Relaxed structures from a DFT study of an adlayer of CHC on Si-terminated tetragonal MoSi2(112)

They can include metastable forms and reference structures, such as a clean host or a free molecule. Learned potentials proposed many of the starting structures, and made any amorphous part.

A slab (C2HMo24Si60), relaxed in rev-vdW-DF2 with the first 48 atoms held:
87
Lattice="12.8556 0 0 -3.222 9.6417 0 0 0 27.5" pbc="T T F"
Si 3.178 3.18 6
Si 9.606 3.18 6
Si -0.039 6.394 6
Si 6.389 6.394 6
Si 3.172 9.608 6
Si 9.6 9.608 6
Si 5.609 2.397 6.673
Si 12.036 2.397 6.673
Si 2.392 5.611 6.673
Si 8.82 5.611 6.673
Si -0.825 8.825 6.673
Si 5.603 8.825 6.673
Mo 1.581 1.583 7.321
Mo 8.009 1.583 7.321
Mo 4.793 4.797 7.321
Mo 11.22 4.797 7.321
Mo 1.576 8.011 7.321
Mo 8.004 8.011 7.321
Si 3.982 0.769 7.968
Si 10.41 0.769 7.968
Si 0.765 3.983 7.968
Si 7.193 3.983 7.968
Si 3.977 7.197 7.968
Si 10.404 7.197 7.968
Si 3.196 3.199 8.641
Si 9.624 3.199 8.641
Si -0.02 6.413 8.641
Si 6.407 6.413 8.641
Si 3.191 9.627 8.641
Si 9.619 9.627 8.641
Mo 5.597 2.385 9.289
Mo 12.024 2.385 9.289
Mo 2.38 5.599 9.289
Mo 8.808 5.599 9.289
Mo -0.836 8.813 9.289
Mo 5.591 8.813 9.289
Si 1.57 1.571 9.937
Si 7.997 1.571 9.937
Si 4.781 4.785 9.937
Si 11.209 4.785 9.937
Si 1.564 7.999 9.937
Si 7.992 7.999 9.937
Si 4 0.787 10.609
Si 10.428 0.787 10.609
Si 0.784 4.001 10.609
Si 7.212 4.001 10.609
Si 3.995 7.215 10.609
Si 10.423 7.215 10.609
Mo 3.192 3.194 11.269
Mo 9.609 3.187 11.267
Mo -0.014 6.404 11.265
Mo 6.403 6.405 11.277
Mo 3.176 9.626 11.274
Mo 9.606 9.617 11.283
Si 2.388 5.613 11.846
Si 5.613 2.399 11.856
Si 12.048 2.401 11.854
Si 8.847 5.59 11.876
Si -0.837 8.849 11.906
Si 5.612 8.818 11.855
Si 1.589 8.02 12.64
Si 7.99 1.617 12.717
Si 4.779 4.794 12.687
Si 11.207 4.799 12.728
Si 7.992 8.036 12.674
Si 1.54 1.552 12.823
Mo -2.349 7.2 13.105
Mo 3.997 0.809 13.195
Mo 10.43 0.813 13.16
Mo 0.804 4.032 13.163
Mo 7.243 4.049 13.215
Mo 3.998 7.253 13.181
Si 6.303 0 13.878
Si 3.157 3.192 13.861
Si 9.581 3.236 13.88
Si -0.012 6.402 13.859
Si 6.27 6.436 13.851
Si 12.705 0.081 13.966
Si 5.558 2.586 14.325
Si 11.917 2.631 14.334
Si 2.46 5.633 14.328
Si 5.415 9.167 14.32
Si 8.549 6.201 14.394
Si -0.645 8.693 14.499
C -2.495 8.424 14.979
C 9.911 7.095 15.338
H 10.559 6.485 15.981

A slab (C2HMo24Si60), relaxed in rev-vdW-DF2 with the first 48 atoms held:
87
Lattice="12.8556 0 0 -3.222 9.6417 0 0 0 27.5" pbc="T T F"
Si 3.178 3.18 6
Si 9.606 3.18 6
Si -0.039 6.394 6
Si 6.389 6.394 6
Si 3.172 9.608 6
Si 9.6 9.608 6
Si 5.609 2.397 6.673
Si 12.036 2.397 6.673
Si 2.392 5.611 6.673
Si 8.82 5.611 6.673
Si -0.825 8.825 6.673
Si 5.603 8.825 6.673
Mo 1.581 1.583 7.321
Mo 8.009 1.583 7.321
Mo 4.793 4.797 7.321
Mo 11.22 4.797 7.321
Mo 1.576 8.011 7.321
Mo 8.004 8.011 7.321
Si 3.982 0.769 7.968
Si 10.41 0.769 7.968
Si 0.765 3.983 7.968
Si 7.193 3.983 7.968
Si 3.977 7.197 7.968
Si 10.404 7.197 7.968
Si 3.196 3.199 8.641
Si 9.624 3.199 8.641
Si -0.02 6.413 8.641
Si 6.407 6.413 8.641
Si 3.191 9.627 8.641
Si 9.619 9.627 8.641
Mo 5.597 2.385 9.289
Mo 12.024 2.385 9.289
Mo 2.38 5.599 9.289
Mo 8.808 5.599 9.289
Mo -0.836 8.813 9.289
Mo 5.591 8.813 9.289
Si 1.57 1.571 9.937
Si 7.997 1.571 9.937
Si 4.781 4.785 9.937
Si 11.209 4.785 9.937
Si 1.564 7.999 9.937
Si 7.992 7.999 9.937
Si 4 0.787 10.609
Si 10.428 0.787 10.609
Si 0.784 4.001 10.609
Si 7.212 4.001 10.609
Si 3.995 7.215 10.609
Si 10.423 7.215 10.609
Mo 3.196 9.607 11.247
Mo 3.188 3.183 11.337
Mo 9.604 3.19 11.264
Mo -0.034 6.423 11.291
Mo 6.396 6.407 11.262
Mo 9.627 9.629 11.292
Si 8.823 5.607 11.846
Si 5.628 2.357 11.855
Si 12.027 2.397 11.864
Si 2.386 5.607 11.872
Si -0.833 8.849 11.87
Si 5.602 8.832 11.851
Si 4.816 4.833 12.634
Si 1.522 1.593 12.715
Si 7.992 1.579 12.721
Si 11.169 4.798 12.686
Si 1.593 8.008 12.656
Si 7.947 7.991 12.701
Mo 0.758 4.074 13.133
Mo 4.065 0.749 13.171
Mo 10.442 0.813 13.17
Mo 7.231 4.029 13.167
Mo 4.005 7.221 13.175
Mo 10.433 7.234 13.177
Si 9.529 3.201 13.873
Si -0.037 6.314 13.878
Si 6.351 6.433 13.874
Si 9.471 9.492 13.87
Si 3.157 9.64 13.856
Si 3.088 3.229 14.068
Si 5.478 2.702 14.306
Si 11.849 2.739 14.338
Si 8.719 5.826 14.328
Si -0.538 8.532 14.346
Si 5.488 9.06 14.342
Si 2.417 5.686 14.374
C 2.378 1.521 14.461
C 2.949 0.478 15.224
H 3.52 0.672 16.138

A slab (C6H3Mo24Si60), relaxed in rev-vdW-DF2 with the first 48 atoms held:
93
Lattice="12.8556 0 0 -3.222 9.6417 0 0 0 27.5" pbc="T T F"
Si 3.178 3.18 6
Si 9.606 3.18 6
Si -0.039 6.394 6
Si 6.389 6.394 6
Si 3.172 9.608 6
Si 9.6 9.608 6
Si 5.609 2.397 6.673
Si 12.036 2.397 6.673
Si 2.392 5.611 6.673
Si 8.82 5.611 6.673
Si -0.825 8.825 6.673
Si 5.603 8.825 6.673
Mo 1.581 1.583 7.321
Mo 8.009 1.583 7.321
Mo 4.793 4.797 7.321
Mo 11.22 4.797 7.321
Mo 1.576 8.011 7.321
Mo 8.004 8.011 7.321
Si 3.982 0.769 7.968
Si 10.41 0.769 7.968
Si 0.765 3.983 7.968
Si 7.193 3.983 7.968
Si 3.977 7.197 7.968
Si 10.404 7.197 7.968
Si 3.196 3.199 8.641
Si 9.624 3.199 8.641
Si -0.02 6.413 8.641
Si 6.407 6.413 8.641
Si 3.191 9.627 8.641
Si 9.619 9.627 8.641
Mo 5.597 2.385 9.289
Mo 12.024 2.385 9.289
Mo 2.38 5.599 9.289
Mo 8.808 5.599 9.289
Mo -0.836 8.813 9.289
Mo 5.591 8.813 9.289
Si 1.57 1.571 9.937
Si 7.997 1.571 9.937
Si 4.781 4.785 9.937
Si 11.209 4.785 9.937
Si 1.564 7.999 9.937
Si 7.992 7.999 9.937
Si 4 0.787 10.609
Si 10.428 0.787 10.609
Si 0.784 4.001 10.609
Si 7.212 4.001 10.609
Si 3.995 7.215 10.609
Si 10.423 7.215 10.609
Mo 3.195 3.198 11.307
Mo 9.621 3.193 11.275
Mo -0.034 6.43 11.273
Mo 6.401 6.407 11.307
Mo 3.19 9.619 11.288
Mo 9.624 9.623 11.269
Si 5.639 2.376 11.9
Si 12.016 2.412 11.919
Si 2.385 5.611 11.948
Si 8.828 5.641 11.909
Si 5.627 8.809 11.896
Si -0.828 8.856 11.855
Si 1.56 1.595 12.63
Si 1.571 8.027 12.623
Si 8.023 1.598 12.685
Si 4.755 4.817 12.723
Si 11.204 4.802 12.684
Si 7.992 7.98 12.774
Mo 10.532 0.74 13.09
Mo 7.303 4.002 13.118
Mo 0.705 4.08 13.141
Mo 4.021 0.82 13.208
Mo 3.978 7.247 13.211
Mo -2.412 7.262 13.185
Si -3.202 9.625 13.842
Si 3.099 3.057 13.943
Si 9.584 3.273 13.949
Si -0.063 6.402 13.886
Si 3.064 9.611 13.889
Si 6.24 6.516 13.971
Si -0.684 8.787 14.324
Si 5.402 3.059 14.437
Si 5.366 9.449 14.421
Si 9.03 5.56 14.507
Si -0.476 2.203 14.646
Si 2.241 5.826 14.552
C 10.487 2.01 14.989
C 1.93 3.979 15.042
C 7.189 5.272 14.974
C 9.998 0.685 15.335
C 0.609 3.539 15.416
C 6.765 3.95 15.379
H 10.63 0.052 15.971
H 7.411 3.361 16.043
H 0.021 4.225 16.046

A slab (C6H3Mo24Si60), relaxed in rev-vdW-DF2 with the first 48 atoms held:
93
Lattice="12.8556 0 0 -3.222 9.6417 0 0 0 27.5" pbc="T T F"
Si 3.178 3.18 6
Si 9.606 3.18 6
Si -0.039 6.394 6
Si 6.389 6.394 6
Si 3.172 9.608 6
Si 9.6 9.608 6
Si 5.609 2.397 6.673
Si 12.036 2.397 6.673
Si 2.392 5.611 6.673
Si 8.82 5.611 6.673
Si -0.825 8.825 6.673
Si 5.603 8.825 6.673
Mo 1.581 1.583 7.321
Mo 8.009 1.583 7.321
Mo 4.793 4.797 7.321
Mo 11.22 4.797 7.321
Mo 1.576 8.011 7.321
Mo 8.004 8.011 7.321
Si 3.982 0.769 7.968
Si 10.41 0.769 7.968
Si 0.765 3.983 7.968
Si 7.193 3.983 7.968
Si 3.977 7.197 7.968
Si 10.404 7.197 7.968
Si 3.196 3.199 8.641
Si 9.624 3.199 8.641
Si -0.02 6.413 8.641
Si 6.407 6.413 8.641
Si 3.191 9.627 8.641
Si 9.619 9.627 8.641
Mo 5.597 2.385 9.289
Mo 12.024 2.385 9.289
Mo 2.38 5.599 9.289
Mo 8.808 5.599 9.289
Mo -0.836 8.813 9.289
Mo 5.591 8.813 9.289
Si 1.57 1.571 9.937
Si 7.997 1.571 9.937
Si 4.781 4.785 9.937
Si 11.209 4.785 9.937
Si 1.564 7.999 9.937
Si 7.992 7.999 9.937
Si 4 0.787 10.609
Si 10.428 0.787 10.609
Si 0.784 4.001 10.609
Si 7.212 4.001 10.609
Si 3.995 7.215 10.609
Si 10.423 7.215 10.609
Mo 3.185 3.195 11.296
Mo 9.62 3.203 11.295
Mo -0.017 6.414 11.266
Mo 6.401 6.406 11.29
Mo 3.192 9.633 11.297
Mo 9.613 9.625 11.295
Si 5.613 2.401 11.871
Si 12.027 2.424 11.916
Si 2.396 5.611 11.92
Si 8.842 5.607 11.865
Si -0.84 8.846 11.913
Si 5.624 8.807 11.922
Si 1.59 8.023 12.569
Si 1.557 1.588 12.702
Si 7.993 1.631 12.668
Si 11.214 4.806 12.712
Si 7.99 8.022 12.679
Si 4.733 4.779 12.767
Mo 10.496 0.788 13.104
Mo -2.336 7.187 13.11
Mo 4.003 0.797 13.205
Mo 0.736 4.085 13.15
Mo 7.243 4.058 13.207
Mo 3.98 7.245 13.212
Si 12.754 0.077 13.934
Si 9.506 3.293 13.914
Si -0.017 6.42 13.867
Si 6.249 6.435 13.886
Si 3.039 9.591 13.888
Si 3.173 3.054 13.977
Si 5.547 2.66 14.338
Si 8.537 6.217 14.401
Si 2.304 5.801 14.516
Si -0.653 8.708 14.508
Si 5.34 9.574 14.451
Si -0.469 2.305 14.659
C 10.487 2.114 14.966
C 1.978 3.984 15.048
C -2.489 8.431 14.981
C 9.92 7.095 15.328
C 9.972 0.814 15.374
C 0.646 3.597 15.439
H 10.579 0.196 16.047
H 10.565 6.49 15.976
H 0.09 4.311 16.066

A slab (C6H3Mo24Si60), relaxed in rev-vdW-DF2 with the first 48 atoms held:
93
Lattice="12.8556 0 0 -3.222 9.6417 0 0 0 27.5" pbc="T T F"
Si 3.178 3.18 6
Si 9.606 3.18 6
Si -0.039 6.394 6
Si 6.389 6.394 6
Si 3.172 9.608 6
Si 9.6 9.608 6
Si 5.609 2.397 6.673
Si 12.036 2.397 6.673
Si 2.392 5.611 6.673
Si 8.82 5.611 6.673
Si -0.825 8.825 6.673
Si 5.603 8.825 6.673
Mo 1.581 1.583 7.321
Mo 8.009 1.583 7.321
Mo 4.793 4.797 7.321
Mo 11.22 4.797 7.321
Mo 1.576 8.011 7.321
Mo 8.004 8.011 7.321
Si 3.982 0.769 7.968
Si 10.41 0.769 7.968
Si 0.765 3.983 7.968
Si 7.193 3.983 7.968
Si 3.977 7.197 7.968
Si 10.404 7.197 7.968
Si 3.196 3.199 8.641
Si 9.624 3.199 8.641
Si -0.02 6.413 8.641
Si 6.407 6.413 8.641
Si 3.191 9.627 8.641
Si 9.619 9.627 8.641
Mo 5.597 2.385 9.289
Mo 12.024 2.385 9.289
Mo 2.38 5.599 9.289
Mo 8.808 5.599 9.289
Mo -0.836 8.813 9.289
Mo 5.591 8.813 9.289
Si 1.57 1.571 9.937
Si 7.997 1.571 9.937
Si 4.781 4.785 9.937
Si 11.209 4.785 9.937
Si 1.564 7.999 9.937
Si 7.992 7.999 9.937
Si 4 0.787 10.609
Si 10.428 0.787 10.609
Si 0.784 4.001 10.609
Si 7.212 4.001 10.609
Si 3.995 7.215 10.609
Si 10.423 7.215 10.609
Mo 3.196 3.187 11.288
Mo 9.638 3.188 11.271
Mo -0.033 6.436 11.272
Mo 6.409 6.409 11.29
Mo 3.187 9.616 11.3
Mo 9.611 9.632 11.282
Si 5.636 2.379 11.871
Si 12.01 2.426 11.891
Si 2.399 5.603 11.935
Si 8.829 5.616 11.909
Si -0.828 8.849 11.868
Si 5.605 8.838 11.946
Si 1.582 8.039 12.649
Si 1.558 1.596 12.665
Si 4.781 4.778 12.729
Si 11.228 4.808 12.65
Si 7.998 7.982 12.684
Si 7.999 1.548 12.791
Mo 7.311 3.964 13.096
Mo 0.725 4.116 13.095
Mo 3.994 0.842 13.209
Mo 10.457 0.813 13.211
Mo -2.414 7.245 13.206
Mo 4.035 7.178 13.161
Si -0.024 6.452 13.843
Si 9.639 3.148 13.877
Si 3.153 3.16 13.92
Si 9.566 9.526 13.865
Si 6.252 0.063 13.967
Si 6.32 6.46 13.967
Si -0.763 8.867 14.348
Si -0.262 2.202 14.419
Si 5.439 2.927 14.418
Si 9.047 5.435 14.493
Si 5.755 8.769 14.552
Si 2.187 5.991 14.676
C 1.976 4.089 15.02
C 7.207 5.177 14.994
C 3.905 8.446 15.011
C 0.642 3.6 15.34
C 6.795 3.838 15.346
C 3.482 7.131 15.442
H 7.468 3.239 15.974
H 0.006 4.231 15.975
H 4.17 6.577 16.098

A slab (C6H3Mo24Si60), relaxed in rev-vdW-DF2 with the first 48 atoms held:
93
Lattice="12.8556 0 0 -3.222 9.6417 0 0 0 27.5" pbc="T T F"
Si 3.178 3.18 6
Si 9.606 3.18 6
Si -0.039 6.394 6
Si 6.389 6.394 6
Si 3.172 9.608 6
Si 9.6 9.608 6
Si 5.609 2.397 6.673
Si 12.036 2.397 6.673
Si 2.392 5.611 6.673
Si 8.82 5.611 6.673
Si -0.825 8.825 6.673
Si 5.603 8.825 6.673
Mo 1.581 1.583 7.321
Mo 8.009 1.583 7.321
Mo 4.793 4.797 7.321
Mo 11.22 4.797 7.321
Mo 1.576 8.011 7.321
Mo 8.004 8.011 7.321
Si 3.982 0.769 7.968
Si 10.41 0.769 7.968
Si 0.765 3.983 7.968
Si 7.193 3.983 7.968
Si 3.977 7.197 7.968
Si 10.404 7.197 7.968
Si 3.196 3.199 8.641
Si 9.624 3.199 8.641
Si -0.02 6.413 8.641
Si 6.407 6.413 8.641
Si 3.191 9.627 8.641
Si 9.619 9.627 8.641
Mo 5.597 2.385 9.289
Mo 12.024 2.385 9.289
Mo 2.38 5.599 9.289
Mo 8.808 5.599 9.289
Mo -0.836 8.813 9.289
Mo 5.591 8.813 9.289
Si 1.57 1.571 9.937
Si 7.997 1.571 9.937
Si 4.781 4.785 9.937
Si 11.209 4.785 9.937
Si 1.564 7.999 9.937
Si 7.992 7.999 9.937
Si 4 0.787 10.609
Si 10.428 0.787 10.609
Si 0.784 4.001 10.609
Si 7.212 4.001 10.609
Si 3.995 7.215 10.609
Si 10.423 7.215 10.609
Mo 3.195 3.189 11.291
Mo 9.616 3.185 11.266
Mo -0.011 6.415 11.264
Mo 6.421 6.406 11.27
Mo 3.183 9.627 11.302
Mo 9.606 9.63 11.31
Si 5.62 2.418 11.87
Si 11.999 2.437 11.908
Si 2.421 5.602 11.905
Si 8.877 5.572 11.852
Si -0.826 8.845 11.909
Si 5.604 8.838 11.924
Si 1.613 8.027 12.605
Si 8.014 7.992 12.604
Si 1.568 1.583 12.731
Si 7.996 1.584 12.813
Si 4.785 4.769 12.755
Si 11.214 4.776 12.786
Mo 0.768 4.115 13.107
Mo -2.324 7.191 13.116
Mo 4.056 7.182 13.15
Mo 3.982 0.805 13.195
Mo 10.419 0.788 13.202
Mo 7.25 4.057 13.191
Si 0.034 6.465 13.833
Si 9.637 3.196 13.886
Si 6.362 6.425 13.852
Si 6.256 0.056 13.961
Si 3.28 3.125 13.957
Si 9.434 9.58 13.961
Si 5.673 2.493 14.354
Si 8.666 6.042 14.381
Si -0.175 2.251 14.459
Si -0.682 8.737 14.522
Si 5.739 8.78 14.538
Si 2.26 5.965 14.623
C 2.067 4.088 14.994
C -2.504 8.384 15.027
C 3.908 8.447 15.018
C 9.969 7.018 15.331
C 0.742 3.629 15.372
C 3.496 7.128 15.428
H 0.132 4.274 16.017
H 10.654 6.426 15.953
H 4.2 6.572 16.067

A slab (C12H6Mo24Si60), relaxed in rev-vdW-DF2 with the first 48 atoms held:
102
Lattice="12.8556 0 0 -3.222 9.6417 0 0 0 27.5" pbc="T T F"
Si 3.178 3.18 6
Si 9.606 3.18 6
Si -0.039 6.394 6
Si 6.389 6.394 6
Si 3.172 9.608 6
Si 9.6 9.608 6
Si 5.609 2.397 6.673
Si 12.036 2.397 6.673
Si 2.392 5.611 6.673
Si 8.82 5.611 6.673
Si -0.825 8.825 6.673
Si 5.603 8.825 6.673
Mo 1.581 1.583 7.321
Mo 8.009 1.583 7.321
Mo 4.793 4.797 7.321
Mo 11.22 4.797 7.321
Mo 1.576 8.011 7.321
Mo 8.004 8.011 7.321
Si 3.982 0.769 7.968
Si 10.41 0.769 7.968
Si 0.765 3.983 7.968
Si 7.193 3.983 7.968
Si 3.977 7.197 7.968
Si 10.404 7.197 7.968
Si 3.196 3.199 8.641
Si 9.624 3.199 8.641
Si -0.02 6.413 8.641
Si 6.407 6.413 8.641
Si 3.191 9.627 8.641
Si 9.619 9.627 8.641
Mo 5.597 2.385 9.289
Mo 12.024 2.385 9.289
Mo 2.38 5.599 9.289
Mo 8.808 5.599 9.289
Mo -0.836 8.813 9.289
Mo 5.591 8.813 9.289
Si 1.57 1.571 9.937
Si 7.997 1.571 9.937
Si 4.781 4.785 9.937
Si 11.209 4.785 9.937
Si 1.564 7.999 9.937
Si 7.992 7.999 9.937
Si 4 0.787 10.609
Si 10.428 0.787 10.609
Si 0.784 4.001 10.609
Si 7.212 4.001 10.609
Si 3.995 7.215 10.609
Si 10.423 7.215 10.609
Mo -0.019 6.431 11.244
Mo 3.196 3.207 11.289
Mo 9.615 3.203 11.326
Mo 6.425 6.395 11.267
Mo 3.196 9.634 11.293
Mo 9.609 9.623 11.31
Si 5.64 2.382 11.921
Si 12.023 2.394 11.95
Si 8.85 5.65 11.913
Si 5.604 8.824 11.948
Si 2.376 5.624 11.989
Si -0.81 8.846 11.978
Si 1.587 8.052 12.551
Si 1.542 1.584 12.699
Si 4.728 4.786 12.703
Si 11.212 4.789 12.653
Si 8.013 8.034 12.682
Si 7.968 1.578 12.809
Mo 0.722 4.046 13.103
Mo 7.283 4.013 13.101
Mo 10.465 0.748 13.153
Mo 3.973 0.853 13.19
Mo -2.341 7.23 13.15
Mo 3.993 7.201 13.178
Si -0.145 6.29 13.796
Si 6.246 6.496 13.775
Si 3.096 3.124 13.904
Si 12.672 0.062 14.015
Si 9.603 3.495 13.998
Si 2.875 9.55 13.993
Si 5.404 3.105 14.457
Si 8.591 0.185 14.726
Si -0.348 2.376 14.723
Si 9.039 5.769 14.71
Si -0.684 9.001 14.745
C 7.178 5.397 14.912
C 10.595 2.243 14.962
C 2.054 4.188 15.018
Si 2.544 6.064 15.043
C -2.49 8.487 15.044
C 4.034 8.55 15.072
C 0.935 6.942 15.176
C 0.741 3.764 15.439
C 6.741 4.096 15.373
C 10.177 7.1 15.43
C 10.033 1.045 15.522
C 3.956 7.199 15.572
C 0.505 8.042 15.839
H -1.847 6.665 16.004
H 7.37 3.555 16.093
H 0.182 4.46 16.085
H 4.831 6.811 16.108
H 10.642 0.45 16.218
H 1.037 8.466 16.704

A slab (C12H6Mo24Si60), relaxed in rev-vdW-DF2 with the first 48 atoms held:
102
Lattice="12.8556 0 0 -3.222 9.6417 0 0 0 27.5" pbc="T T F"
Si 3.178 3.18 6
Si 9.606 3.18 6
Si -0.039 6.394 6
Si 6.389 6.394 6
Si 3.172 9.608 6
Si 9.6 9.608 6
Si 5.609 2.397 6.673
Si 12.036 2.397 6.673
Si 2.392 5.611 6.673
Si 8.82 5.611 6.673
Si -0.825 8.825 6.673
Si 5.603 8.825 6.673
Mo 1.581 1.583 7.321
Mo 8.009 1.583 7.321
Mo 4.793 4.797 7.321
Mo 11.22 4.797 7.321
Mo 1.576 8.011 7.321
Mo 8.004 8.011 7.321
Si 3.982 0.769 7.968
Si 10.41 0.769 7.968
Si 0.765 3.983 7.968
Si 7.193 3.983 7.968
Si 3.977 7.197 7.968
Si 10.404 7.197 7.968
Si 3.196 3.199 8.641
Si 9.624 3.199 8.641
Si -0.02 6.413 8.641
Si 6.407 6.413 8.641
Si 3.191 9.627 8.641
Si 9.619 9.627 8.641
Mo 5.597 2.385 9.289
Mo 12.024 2.385 9.289
Mo 2.38 5.599 9.289
Mo 8.808 5.599 9.289
Mo -0.836 8.813 9.289
Mo 5.591 8.813 9.289
Si 1.57 1.571 9.937
Si 7.997 1.571 9.937
Si 4.781 4.785 9.937
Si 11.209 4.785 9.937
Si 1.564 7.999 9.937
Si 7.992 7.999 9.937
Si 4 0.787 10.609
Si 10.428 0.787 10.609
Si 0.784 4.001 10.609
Si 7.212 4.001 10.609
Si 3.995 7.215 10.609
Si 10.423 7.215 10.609
Mo 9.636 3.202 11.243
Mo -0.015 6.431 11.242
Mo 12.841 0.002 11.345
Mo 6.417 6.394 11.292
Mo 3.19 9.624 11.301
Mo 3.194 3.195 11.364
Si 2.392 5.642 11.923
Si 5.601 8.798 11.904
Si 5.617 2.416 11.955
Si 11.997 2.432 11.971
Si 8.863 5.608 11.979
Si -0.803 8.804 11.958
Si -1.623 4.862 12.592
Si 1.616 8.053 12.646
Si 7.961 1.543 12.667
Si 4.82 4.82 12.711
Si 8.027 7.965 12.696
Si 1.541 1.626 12.781
Mo 4.05 0.75 13.136
Mo 10.344 0.752 13.117
Mo 7.287 3.98 13.12
Mo 0.72 4.108 13.101
Mo -2.393 7.218 13.205
Mo 4.062 7.186 13.171
Si 9.507 3.019 13.771
Si -0.118 6.417 13.809
Si 6.338 6.392 13.928
Si 12.562 0.249 13.974
Si 3.15 3.388 13.959
Si 6.296 0.232 14.06
Si 5.735 8.805 14.48
Si 2.125 6.258 14.646
Si 2.263 0.118 14.68
Si 5.995 2.563 14.769
Si -0.524 2.677 14.805
C 4.146 2.224 14.95
C 1.992 4.402 14.999
C 7.386 5.297 15.021
C 3.942 8.541 15.007
C -2.485 8.735 14.982
C 10.7 3.589 15.12
Si 9.182 5.947 15.124
C 3.489 7.247 15.429
C 3.656 1.012 15.53
C 0.728 3.941 15.452
C 7.15 3.931 15.451
C 10.165 7.47 15.596
C 10.314 4.636 15.892
H 7.983 3.498 16.027
H 0.133 4.681 16.017
H 4.144 6.654 16.084
H 4.304 0.448 16.217
H -1.833 7.117 16.19
H 10.889 4.909 16.793

A slab (C12H6Mo24Si60), relaxed in rev-vdW-DF2 with the first 48 atoms held:
102
Lattice="12.8556 0 0 -3.222 9.6417 0 0 0 27.5" pbc="T T F"
Si 3.178 3.18 6
Si 9.606 3.18 6
Si -0.039 6.394 6
Si 6.389 6.394 6
Si 3.172 9.608 6
Si 9.6 9.608 6
Si 5.609 2.397 6.673
Si 12.036 2.397 6.673
Si 2.392 5.611 6.673
Si 8.82 5.611 6.673
Si -0.825 8.825 6.673
Si 5.603 8.825 6.673
Mo 1.581 1.583 7.321
Mo 8.009 1.583 7.321
Mo 4.793 4.797 7.321
Mo 11.22 4.797 7.321
Mo 1.576 8.011 7.321
Mo 8.004 8.011 7.321
Si 3.982 0.769 7.968
Si 10.41 0.769 7.968
Si 0.765 3.983 7.968
Si 7.193 3.983 7.968
Si 3.977 7.197 7.968
Si 10.404 7.197 7.968
Si 3.196 3.199 8.641
Si 9.624 3.199 8.641
Si -0.02 6.413 8.641
Si 6.407 6.413 8.641
Si 3.191 9.627 8.641
Si 9.619 9.627 8.641
Mo 5.597 2.385 9.289
Mo 12.024 2.385 9.289
Mo 2.38 5.599 9.289
Mo 8.808 5.599 9.289
Mo -0.836 8.813 9.289
Mo 5.591 8.813 9.289
Si 1.57 1.571 9.937
Si 7.997 1.571 9.937
Si 4.781 4.785 9.937
Si 11.209 4.785 9.937
Si 1.564 7.999 9.937
Si 7.992 7.999 9.937
Si 4 0.787 10.609
Si 10.428 0.787 10.609
Si 0.784 4.001 10.609
Si 7.212 4.001 10.609
Si 3.995 7.215 10.609
Si 10.423 7.215 10.609
Mo -0.015 6.431 11.246
Mo 3.2 3.202 11.286
Mo 9.611 3.204 11.299
Mo 6.421 6.401 11.325
Mo 3.211 9.635 11.322
Mo 9.618 9.628 11.285
Si 5.652 2.379 11.919
Si 12.027 2.405 11.921
Si 8.847 5.625 11.924
Si 2.376 5.604 11.989
Si -0.809 8.839 11.979
Si 5.592 8.831 11.973
Si 1.583 8.036 12.549
Si 1.556 1.583 12.676
Si 8.059 1.596 12.705
Si 11.169 4.742 12.735
Si 4.77 4.807 12.714
Si 8.021 8.016 12.651
Mo 10.47 0.765 13.114
Mo 0.711 4.033 13.105
Mo 7.314 3.963 13.125
Mo -2.353 7.217 13.143
Mo 3.978 0.854 13.196
Mo 3.973 7.183 13.165
Si -0.166 6.277 13.787
Si 3.087 3.128 13.876
Si 2.895 9.502 13.948
Si 12.673 0.038 13.971
Si 9.595 3.332 14.05
Si 6.29 6.714 13.999
Si 5.405 3.066 14.436
Si -0.341 2.343 14.723
Si 9.006 5.72 14.667
Si -0.717 8.99 14.745
Si 5.894 9.032 14.749
C 7.139 5.354 14.923
C 10.598 2.092 15.026
C 2.051 4.183 15.007
Si 2.513 6.064 15.025
C -2.528 8.458 15.039
C 4.065 8.559 15.023
C 0.898 6.923 15.172
C 10.298 0.736 15.443
C 0.753 3.733 15.443
C 6.722 4.051 15.371
C 10.145 7.067 15.41
C 3.898 7.224 15.565
C 0.474 8.028 15.83
H 11.107 0.242 16.008
H -1.887 6.632 15.997
H 7.35 3.503 16.086
H 0.19 4.419 16.098
H 4.76 6.816 16.116
H 1.01 8.456 16.69
